Relaxed crystal structures

Cu3NiO4 (C2/m), relaxed in r2SCAN+U:
{"group": "C2/m", "cell": {"a": 5.803, "b": 5.695, "c": 5.116, "beta": 91.22}, "sites": [["Cu", "2a", 0, 0, 0], ["Cu", "4f", 0.25, 0.25, 0.5], ["Ni", "2b", 0, 0.5, 0], ["O", "8j", 0.0046, 0.2577, 0.7517]]}
